Relaxed structures: Fm-3m NbN(100) on I41/amd ScVO4(110)

6 cells of NbN(100) on 2 of ScVO4(110), with [011] along [001]; the film is strained by +2.5% and −1.8% in the plane and +0.1% along its normal. The learned potential PET-MAD placed the film on the substrate, for up to three pairs of terminations. DFT then relaxed up to 6 Å on each side of the interface, with the rest of the substrate held and the rest of the film rigid, and the same atoms of each slab alone.

The interface (36 N, 36 Nb, 64 O, 16 Sc and 16 V atoms), relaxed in r2SCAN+rVV10:
168
Lattice="3.2922 5.1561 0 -8.0754 5.1561 0 0 0 44.8" pbc="T T F"
O -1.333 1.105 6.575
O -1.035 4.062 6.572
O -3.725 6.261 6.575
O -3.426 9.218 6.572
V -1.192 2.584 7.41
V -3.584 7.74 7.41
Sc -5.231 5.165 7.667
Sc 0.453 5.165 7.667
O -2.611 2.284 8.38
O 0.211 2.877 8.397
O -5.003 7.44 8.38
O -2.18 8.033 8.397
O -3.781 4.738 9.032
O 1.903 4.738 9.032
O -6.685 5.58 9.03
O -1.001 5.58 9.03
V 0.002 0.001 9.935
Sc -4.035 2.58 9.88
V -2.39 5.157 9.935
Sc -6.427 7.736 9.88
O -0.193 1.397 10.862
O -2.193 3.754 10.853
O -2.585 6.553 10.862
O -4.584 8.91 10.853
O -5.047 3.737 11.395
O 0.637 3.737 11.395
O -5.417 6.574 11.392
O 0.267 6.574 11.392
Sc -1.196 2.578 12.319
V -5.234 5.156 12.319
V 0.45 5.156 12.319
Sc -3.587 7.734 12.319
O -6.602 4.733 13.245
O -0.918 4.733 13.245
O -3.865 5.579 13.245
O 1.818 5.579 13.245
O 0.278 2.155 13.789
O -2.67 3.001 13.789
O -2.114 7.311 13.789
O -5.061 8.157 13.789
Sc 0 0 14.715
V -4.038 2.578 14.715
V 1.646 2.578 14.715
Sc -2.392 5.156 14.715
O -4.229 3.997 15.64
O 1.454 3.997 15.64
O -6.237 6.315 15.64
O -0.554 6.315 15.64
O -1.004 1.159 16.185
O -1.388 3.997 16.185
O -3.396 6.315 16.185
O -3.779 9.153 16.185
V -1.196 2.578 17.11
Sc -5.234 5.156 17.11
Sc 0.45 5.156 17.11
V -3.587 7.734 17.11
O -2.564 2.155 18.035
O 0.172 3.001 18.035
O -4.955 7.311 18.035
O -2.219 8.157 18.035
O -3.76 4.733 18.58
O 1.924 4.733 18.58
O -6.707 5.579 18.58
O -1.023 5.579 18.58
V 0 0 19.505
Sc -4.038 2.578 19.505
Sc 1.646 2.578 19.505
V -2.392 5.156 19.505
O -0.176 1.481 20.384
O -2.238 3.686 20.369
O -2.578 6.576 20.431
O -4.587 8.929 20.494
O 0.59 3.961 20.821
O -5.464 6.511 20.937
O -4.99 3.686 21.054
O 0.121 6.662 21.152
Sc -1.229 2.528 21.75
V -5.158 5.165 21.885
V 0.299 5.157 21.955
Sc -3.422 7.716 22.046
O -1.177 4.604 22.689
O -3.699 5.62 22.661
O -6.514 4.696 22.849
O 1.768 5.718 22.797
O 0.426 2.618 22.989
O -4.991 7.941 23.434
Sc -4.901 10.039 23.944
O -2.27 7.348 24.027
V 1.517 2.547 24.239
Sc -2.439 5.206 24.294
O -2.363 3.104 24.972
O -4.424 4.632 25.012
O 0.645 1.199 25.071
O 1.694 4.07 25.109
O -0.584 5.805 25.078
V -0.834 7.74 25.124
N -5.391 7.016 26.725
N -3.657 9.463 26.837
Nb -4.852 4.974 26.878
Nb -0.35 5.8 27.035
N -1.161 7.895 26.962
Nb 0.663 1.258 27.138
Nb -2.183 3.002 27.089
N -2.625 5.258 27.08
N 0.032 3.526 27.248
Nb 2.19 3.89 27.16
N 1.78 6.061 27.174
Nb -3.349 7.37 27.153
Nb -5.338 6.965 29.044
Nb -4.187 2.751 29.063
Nb -3.742 9.597 29.093
N -4.918 4.833 29.204
N -0.584 5.713 29.231
N -3.135 7.386 29.212
N 0.564 1.424 29.349
N -1.986 3.055 29.311
Nb 0.19 3.646 29.323
Nb -2.767 5.124 29.288
N 2.32 3.936 29.375
Nb 1.637 6.035 29.393
N -5.187 6.876 31.298
N -1.066 7.843 31.308
Nb -0.376 5.774 31.438
N -3.667 9.526 31.425
Nb 0.758 1.436 31.544
Nb -2.209 2.935 31.486
N -0.029 3.549 31.517
Nb -4.741 4.797 31.5
N -2.534 5.164 31.465
Nb 2.231 3.751 31.566
N 1.866 5.997 31.55
Nb -3.105 7.332 31.556
N 0.522 1.417 33.655
N -2.17 3.135 33.655
Nb -0.001 3.565 33.655
N 2.168 3.995 33.655
N -4.862 4.854 33.655
Nb -2.693 5.284 33.655
N -0.524 5.713 33.655
Nb 1.645 6.143 33.655
Nb -5.385 7.002 33.655
N -3.216 7.432 33.655
Nb -1.047 7.862 33.655
Nb -3.738 9.58 33.655
N 0.003 3.568 35.817
N -2.689 5.287 35.817
N 1.649 6.146 35.817
N -5.381 7.005 35.817
N -1.043 7.865 35.817
N -3.735 9.584 35.817
Nb 0.526 1.422 36.001
Nb -2.166 3.14 36.001
Nb 2.172 4 36.001
Nb -4.858 4.859 36.001
Nb -0.52 5.718 36.001
Nb -3.212 7.437 36.001
Nb 0 3.572 37.923
Nb -2.692 5.291 37.923
Nb 1.646 6.15 37.923
Nb -5.383 7.009 37.923
Nb -1.046 7.869 37.923
Nb -3.737 9.587 37.923
N 0.525 1.422 38.195
N -2.167 3.141 38.195
N 2.171 4 38.195
N -4.859 4.859 38.195
N -0.521 5.719 38.195
N -3.213 7.437 38.195

The strained slab of Fm-3m NbN(100) alone (36 N and 36 Nb atoms), relaxed in r2SCAN+rVV10:
72
Lattice="3.2922 5.1561 0 -8.0754 5.1561 0 0 0 25.6" pbc="T T F"
N 0.362 3.173 7.013
N 1.971 5.772 7.003
N -2.343 4.864 7.142
N -0.669 7.467 7.128
N -3.415 9.175 7.24
N -5.068 6.64 7.319
Nb -1.757 2.723 7.402
Nb -0.121 5.298 7.417
Nb -5.625 8.823 7.445
Nb -4.52 4.422 7.502
Nb -7.273 6.18 7.461
Nb -2.809 6.993 7.51
Nb 0.254 3.26 9.338
Nb -2.387 5.037 9.432
Nb 1.91 5.775 9.37
Nb -0.853 7.456 9.402
N -1.919 2.797 9.478
Nb -5.186 6.551 9.548
N -5.584 8.768 9.514
Nb -3.389 9.366 9.492
N 0.71 1.143 9.55
N -4.487 4.457 9.616
N -0.227 5.372 9.554
N -3.048 7.161 9.598
N 0.297 3.184 11.568
N 2.022 5.73 11.608
N -0.6 7.385 11.608
N -2.36 4.904 11.673
N -4.934 6.54 11.727
N -3.48 9.239 11.708
Nb -1.788 2.719 11.817
Nb -4.508 4.309 11.822
Nb -0.101 5.269 11.835
Nb -7.137 6.278 11.767
Nb -2.755 7.104 11.799
Nb -5.633 8.653 11.781
N 0.661 1.173 13.901
N -2.031 2.891 13.901
Nb 0.138 3.321 13.901
N 2.307 3.751 13.901
N -4.723 4.61 13.901
Nb -2.554 5.04 13.901
N -0.385 5.469 13.901
Nb 1.784 5.899 13.901
Nb -5.246 6.758 13.901
N -3.077 7.188 13.901
Nb -0.908 7.618 13.901
Nb -3.6 9.336 13.901
N 0.141 3.324 16.063
N -2.551 5.043 16.063
N 1.787 5.902 16.063
N -5.242 6.761 16.063
N -0.904 7.621 16.063
N -3.596 9.34 16.063
Nb 0.664 1.178 16.246
Nb -2.027 2.896 16.246
Nb 2.31 3.756 16.246
Nb -4.719 4.615 16.246
Nb -0.381 5.474 16.246
Nb -3.073 7.193 16.246
Nb 0.139 3.328 18.169
Nb -2.553 5.047 18.169
Nb 1.785 5.906 18.169
Nb -5.245 6.765 18.169
Nb -0.907 7.625 18.169
Nb -3.599 9.343 18.169
N 0.663 1.178 18.44
N -2.029 2.897 18.44
N 2.309 3.756 18.44
N -4.72 4.615 18.44
N -0.382 5.475 18.44
N -3.074 7.193 18.44
